Relaxed structures from a DFT study of the aqueous equilibrium [Cu(C2HO4)(H2O)2] ⇌ [Cu(C2O4)(H2O)]⁻ + H2O + H⁺; ligand, in any protonation state: oxalate

They can include metastable forms and fragments. Learned potentials proposed many of the starting structures.

A dissolved species (2 C, 1 Cu, 5 H and 6 O atoms, singlet), relaxed in B3LYP-D4 in a continuum of water:
14
pbc="F F F"
Cu 0.266 -1.332 -0.307
O -0.638 0.053 0.693
C -0.372 1.296 0.653
O 0.498 1.881 -0.003
C -1.294 2.149 1.575
O -2.195 1.445 2.244
O -1.201 3.351 1.675
O 0.786 -3.124 -0.939
O 1.838 -0.05 -1.416
H 1.461 0.778 -1.033
H 1.195 -3.144 -1.821
H 0.088 -3.8 -0.958
H 1.649 -0.003 -2.366
H -2.082 0.5 2.004

A dissolved species (2 C, 1 Cu, 3 H and 5 O atoms, singlet), relaxed in B3LYP-D4 in a continuum of water:
11
pbc="F F F"
Cu 1.006 -1.085 -0.076
O 0.25 1.282 0.196
C -0.944 1.185 -0.011
O -1.761 2.217 0.032
C -1.636 -0.171 -0.349
O -2.858 -0.134 -0.538
O -0.879 -1.188 -0.4
O 2.92 -1.262 0.14
H 3.234 -2.131 0.444
H -2.669 1.896 -0.166
H 3.338 -0.609 0.727

A dissolved species (2 C, 1 Cu, 7 H and 7 O atoms, singlet), relaxed in B3LYP-D4 in a continuum of water:
17
pbc="F F F"
Cu 0.806 -0.548 0.941
O -2.233 -0.896 -1.124
C -2.347 0.332 -1.337
O -3.358 0.967 -1.707
C -1.074 1.222 -1.133
O 0.022 0.804 -0.812
O -1.295 2.506 -1.353
O 1.491 0.842 2.246
O -0.395 -2.047 0.369
O 2.78 -0.762 -0.158
H -2.244 2.588 -1.61
H 2.46 0.917 2.257
H 1.235 0.714 3.174
H -1.097 -1.627 -0.211
H -0.874 -2.488 1.088
H 2.682 -1.264 -0.983
H 3.44 -1.259 0.352

A dissolved species (2 C, 1 Cu, 5 H and 6 O atoms, singlet), relaxed in B3LYP-D4 in a continuum of water:
14
pbc="F F F"
Cu -0.486 -1.169 -0.977
O -1.07 0.02 0.431
C -0.376 0.94 0.944
O 0.79 1.283 0.671
C -1.078 1.755 2.07
O -0.316 2.708 2.585
O -2.21 1.55 2.447
O -0.525 -2.587 -2.346
O 1.616 -0.296 -1.405
H 2.318 -0.915 -1.148
H -1.087 -3.357 -2.161
H 0.344 -2.947 -2.589
H 1.526 0.329 -0.647
H 0.552 2.685 2.125

A dissolved species (2 C, 1 Cu, 5 H and 6 O atoms, singlet), relaxed in B3LYP-D4 in a continuum of water:
14
pbc="F F F"
Cu -1.071 0.232 0.329
O 0.003 -1.09 1.341
C 1.265 -1.074 1.304
O 2.055 -1.874 1.831
C 1.911 0.096 0.499
O 1.258 0.951 -0.067
O 3.23 0.081 0.482
O -1.209 -0.788 -1.74
O -2.424 1.695 0.086
H 3.528 -0.698 1.002
H -2.009 -1.332 -1.813
H -1.302 -0.128 -2.445
H -2.06 2.493 -0.334
H -3.175 1.436 -0.474

A dissolved species (2 C, 1 Cu, 7 H and 7 O atoms, singlet), relaxed in B3LYP-D4 in a continuum of water:
17
pbc="F F F"
Cu -0.716 -0.524 -0.646
O 1.104 -0.313 0.167
C 1.375 0.453 1.138
O 0.611 1.194 1.777
C 2.876 0.429 1.548
O 3.623 -0.384 0.814
O 3.333 1.088 2.456
O -1.883 0.961 0.679
O -2.113 -1.999 -1.095
O -0.797 0.558 -2.592
H -0.194 1.318 -2.606
H -2.481 0.486 1.277
H -2.008 -2.816 -0.581
H -1.067 1.132 1.209
H -1.672 0.94 -2.767
H -3.027 -1.717 -0.928
H 3.036 -0.808 0.15

A dissolved species (2 C, 1 Cu, 5 H and 6 O atoms, singlet), relaxed in B3LYP-D4 in a continuum of water:
14
pbc="F F F"
Cu -1.069 0.353 0.184
O -0.108 -1.031 1.213
C 1.152 -1.083 1.255
O 1.862 -1.932 1.817
C 1.911 0.06 0.512
O 1.343 0.953 -0.084
O 3.225 -0.025 0.585
O -1.182 -0.415 -1.962
O -2.283 1.919 -0.113
H 3.445 -0.824 1.113
H -0.528 -1.12 -2.099
H -2.034 -0.836 -2.158
H -2.865 1.829 -0.886
H -2.87 2.153 0.624

A dissolved species (2 C, 1 Cu, 5 H and 6 O atoms, singlet), relaxed in B3LYP-D4 in a continuum of water:
14
pbc="F F F"
Cu -1.107 0.178 0.3
O 0.001 -0.991 1.438
C 1.262 -0.998 1.373
O 2.054 -1.717 2.002
C 1.904 0.023 0.384
O 1.25 0.786 -0.3
O 3.223 -0.009 0.351
O -1.298 -0.899 -1.713
O -2.521 1.553 -0.057
H 3.52 -0.699 0.986
H -2.21 -1.17 -1.904
H -1.066 -0.301 -2.442
H -2.519 2.321 0.537
H -2.492 1.924 -0.955

A dissolved species with 12 outer waters (2 C, 1 Cu, 29 H and 18 O atoms, singlet), relaxed in B3LYP-D4 in a continuum of water:
50
pbc="F F F"
Cu 1.204 -0.387 -0.264
O 2.042 -0.175 1.528
C 2.693 0.858 1.861
O 3.105 1.165 2.987
C 3.022 1.852 0.707
O 2.674 1.676 -0.444
O 3.716 2.907 1.085
O 0.858 -1.286 -2.003
O -0.62 0.863 0.083
H 3.876 2.833 2.052
H 1.12 -2.246 -1.94
H -0.131 -1.296 -2.143
H -1.037 1.231 -0.735
H -0.419 1.608 0.703
O 0.042 -1.3 3.043
H 0.822 -0.937 2.562
H -0.652 -1.373 2.351
O -0.486 -3.867 0.427
H -0.95 -3.007 0.503
H -0.052 -3.987 1.305
O -1.805 -1.39 0.861
H -2.719 -1.274 1.161
H -1.468 -0.484 0.621
O 1.382 -3.856 -1.533
H 1.092 -4.475 -2.22
H 0.694 -3.915 -0.817
O 0.031 2.279 -4.142
H 0.847 1.792 -3.858
H 0.262 3.218 -4.076
O -1.794 1.486 -2.267
H -2.607 2.039 -2.316
H -1.171 1.824 -2.96
O -1.824 -1.258 -2.156
H -1.927 -0.278 -2.232
H -1.987 -1.449 -1.213
O -0.408 1.19 4.173
H -1.325 1.262 4.477
H -0.32 0.265 3.837
O 0.742 -3.973 2.926
H 0.503 -3.033 3.11
H 0.262 -4.491 3.59
O 0.089 2.704 1.938
H -0.109 2.212 2.775
H -0.445 3.51 1.985
O 2.193 0.813 -3.304
H 2.535 1.247 -2.505
H 1.758 0.002 -2.959
O -4.095 3.026 -2.381
H -4.862 2.51 -2.675
H -4.352 3.363 -1.508

A dissolved species with 12 outer waters (2 C, 1 Cu, 29 H and 18 O atoms, singlet), relaxed in B3LYP-D4 in a continuum of water:
50
pbc="F F F"
Cu 1.631 0.06 -1.191
O 1.946 1.302 0.245
C 2.933 1.354 1.025
O 4.065 0.853 0.895
C 2.682 2.149 2.338
O 3.764 2.339 3.071
O 1.589 2.549 2.682
O 0.638 -1.041 -2.473
O 3.707 -1.078 -1.057
H 3.41 -1.908 -0.606
H 0.425 -1.882 -1.991
H 1.152 -1.281 -3.301
H 4.035 -0.475 -0.354
H 4.522 1.903 2.624
O 2.651 -3.282 0.146
H 2.964 -4.133 -0.197
H 1.701 -3.231 -0.118
O -1.649 2.559 -0.71
H -2.563 2.747 -0.391
H -1.736 1.759 -1.273
O -0.84 1.396 1.627
H -1.035 1.88 0.783
H 0.012 1.755 1.946
O -3.912 -1.168 1.823
H -4.648 -1.235 1.196
H -3.096 -1.194 1.265
O -4.126 3.018 0.485
H -3.959 2.441 1.272
H -4.881 2.614 0.031
O 2.053 -1.574 -4.641
H 1.97 -2.495 -4.931
H 2.995 -1.478 -4.337
O -1.544 -1.017 0.416
H -1.764 -0.625 -0.461
H -1.146 -0.266 0.916
O -1.829 0.136 -2.102
H -0.991 -0.249 -2.449
H -2.517 -0.086 -2.747
O 4.533 -1.139 -3.632
H 5.187 -1.844 -3.753
H 4.322 -1.14 -2.664
O -3.395 1.434 2.625
H -3.672 0.515 2.393
H -2.432 1.455 2.403
O 0.033 -2.957 -0.67
H -0.533 -2.318 -0.163
H -0.521 -3.736 -0.833
O -3.845 2.072 5.266
H -3.697 1.847 4.315
H -4.588 2.694 5.257

A dissolved species (2 C, 1 Cu, 2 H and 5 O atoms, charge -1, singlet), relaxed in B3LYP-D4 in a continuum of water:
10
pbc="F F F"
Cu -0.566 0.38 -0.765
O 1.347 -0.036 0.235
C 1.155 -0.774 1.246
O 2.03 -1.192 2.03
C -0.34 -1.194 1.525
O -1.217 -0.747 0.709
O -0.587 -1.922 2.499
O -0.574 1.447 -2.409
H 0.142 2.102 -2.47
H -1.392 1.935 -2.601

A dissolved species (2 C, 1 Cu, 4 H and 6 O atoms, charge -1, singlet), relaxed in B3LYP-D4 in a continuum of water:
13
pbc="F F F"
Cu -0.273 -0.065 -0.789
O 1.642 -0.273 0.268
C 1.539 -1.059 1.255
O 2.446 -1.342 2.066
C 0.128 -1.735 1.466
O -0.774 -1.441 0.617
O -0.024 -2.505 2.433
O -0.417 0.642 -2.688
O -0.972 1.995 0.131
H -1.341 1.806 1.008
H -0.982 1.43 -2.749
H -0.184 2.53 0.315
H -0.785 0.018 -3.334

A dissolved species (2 C, 1 Cu, 2 H and 5 O atoms, charge -1, singlet), relaxed in B3LYP-D4 in a continuum of water:
10
pbc="F F F"
Cu 0.021 -0.515 0.874
O -1.565 -0.097 -0.217
C -1.358 0.491 -1.333
O -2.245 0.808 -2.14
C 0.145 0.823 -1.681
O 0.376 1.4 -2.762
O 1.007 0.473 -0.821
O 1.102 -1.25 2.336
H 0.634 -1.41 3.173
H 1.883 -0.722 2.571

A dissolved species (2 C, 1 Cu, 4 H and 6 O atoms, charge -1, singlet), relaxed in B3LYP-D4 in a continuum of water:
13
pbc="F F F"
Cu -1.162 0.255 0.284
O 1.976 -0.69 0.011
C 1.374 -1.608 -0.618
O 1.521 -2.84 -0.449
C 0.382 -1.174 -1.725
O -0.692 -0.569 -1.373
O 0.666 -1.447 -2.904
O -2.059 0.842 1.929
O 0.766 1.624 0.579
H -3.028 0.784 1.944
H 1.31 0.84 0.298
H -1.844 1.75 2.199
H 0.79 2.232 -0.175

A dissolved species (2 C, 1 Cu, 6 H and 7 O atoms, charge -1, singlet), relaxed in B3LYP-D4 in a continuum of water:
16
pbc="F F F"
Cu 0.202 0.772 -0.852
O -1.774 -1.441 1.156
C -1.325 -0.373 1.653
O -0.407 -0.281 2.513
C -1.936 0.946 1.141
O -1.378 1.487 0.127
O -2.929 1.409 1.737
O -0.415 -1.431 -1.285
O 1.515 1.032 -2.418
O 1.734 0.394 0.853
H -0.944 -1.609 -0.476
H 1.112 0.137 1.57
H 2.442 1.092 -2.132
H 0.35 -2.023 -1.217
H 1.496 0.294 -3.049
H 2.256 -0.404 0.678

A dissolved species with 12 outer waters (2 C, 1 Cu, 26 H and 17 O atoms, charge -1, singlet), relaxed in B3LYP-D4 in a continuum of water:
46
pbc="F F F"
Cu -0.058 -1.45 1.174
O -1.608 -1.564 -0.015
C -1.478 -1.264 -1.251
O -2.402 -1.233 -2.075
C -0.029 -0.889 -1.717
O 0.125 -0.471 -2.885
O 0.882 -1.025 -0.85
O 1.024 -1.339 2.767
H 0.507 -0.912 3.513
H 1.844 -0.783 2.613
O 2.73 0.266 -3.513
H 3.205 -0.321 -2.884
H 1.784 0.037 -3.344
O 1.773 -3.945 3.465
H 2.25 -3.876 4.305
H 1.523 -3.02 3.247
O -4.578 0.38 -1.161
H -4.26 1.178 -1.646
H -3.96 -0.319 -1.461
O 1.94 1.414 0.162
H 2.415 1.857 -0.581
H 1.543 0.616 -0.243
O 3.122 2.557 -2.066
H 4.08 2.684 -2.001
H 3.007 1.766 -2.655
O -3.06 -0.143 3.912
H -3.195 0.104 2.963
H -3.573 0.505 4.418
O 3.147 0.175 2.233
H 2.81 0.677 1.442
H 3.881 -0.363 1.9
O -0.446 -0.255 4.696
H -1.39 -0.175 4.401
H -0.163 0.652 4.886
O -1.624 1.253 -4.137
H -1.05 0.596 -3.675
H -1.006 1.879 -4.544
O -3.158 0.433 1.247
H -3.816 0.527 0.521
H -2.572 -0.272 0.903
O 3.564 -1.377 -1.37
H 4.033 -0.835 -0.717
H 2.61 -1.267 -1.144
O -3.478 2.518 -2.547
H -4.094 2.941 -3.164
H -2.802 2.079 -3.123

A dissolved species with 12 outer waters (2 C, 1 Cu, 28 H and 18 O atoms, charge -1, singlet), relaxed in B3LYP-D4 in a continuum of water:
49
pbc="F F F"
Cu -1.232 -0.077 -0.216
O 0.861 -0.675 0.272
C 0.922 -1.43 1.292
O 1.949 -1.96 1.752
C -0.441 -1.693 2.018
O -1.488 -1.375 1.362
O -0.427 -2.174 3.164
O -1.477 0.576 -2.122
O -2.17 1.806 0.739
H -2.536 1.47 1.587
H -2.328 1.077 -2.175
H -1.421 2.412 0.967
H -1.487 -0.188 -2.753
O -3.696 -3.083 1.346
H -4.4 -2.584 1.787
H -2.917 -2.487 1.386
O -3.649 2.09 -1.554
H -3.656 3.003 -1.879
H -3.21 2.13 -0.67
O 4.598 1.284 0.217
H 4.54 0.307 0.333
H 3.665 1.56 0.084
O -0.912 -1.656 -3.514
H -0.829 -1.613 -4.478
H 0.009 -1.551 -3.171
O 0.971 1.668 -2.712
H 0.998 2.278 -3.463
H 0.023 1.429 -2.578
O -1.859 -0.707 5.072
H -1.395 -1.308 4.445
H -2.424 -1.291 5.601
O -3.234 0.278 2.812
H -2.768 -0.407 2.288
H -2.861 0.129 3.708
O 4.377 -1.481 0.49
H 4.281 -1.752 -0.452
H 3.496 -1.65 0.902
O 1.852 1.865 -0.1
H 1.558 0.954 0.129
H 1.617 1.937 -1.054
O 1.56 -1.056 -2.371
H 1.355 -1.021 -1.408
H 1.532 -0.111 -2.638
O 0.006 3.352 1.259
H -0.032 4.233 0.857
H 0.71 2.867 0.756
O 4.082 -2.114 -2.225
H 3.193 -1.703 -2.365
H 4.698 -1.56 -2.728
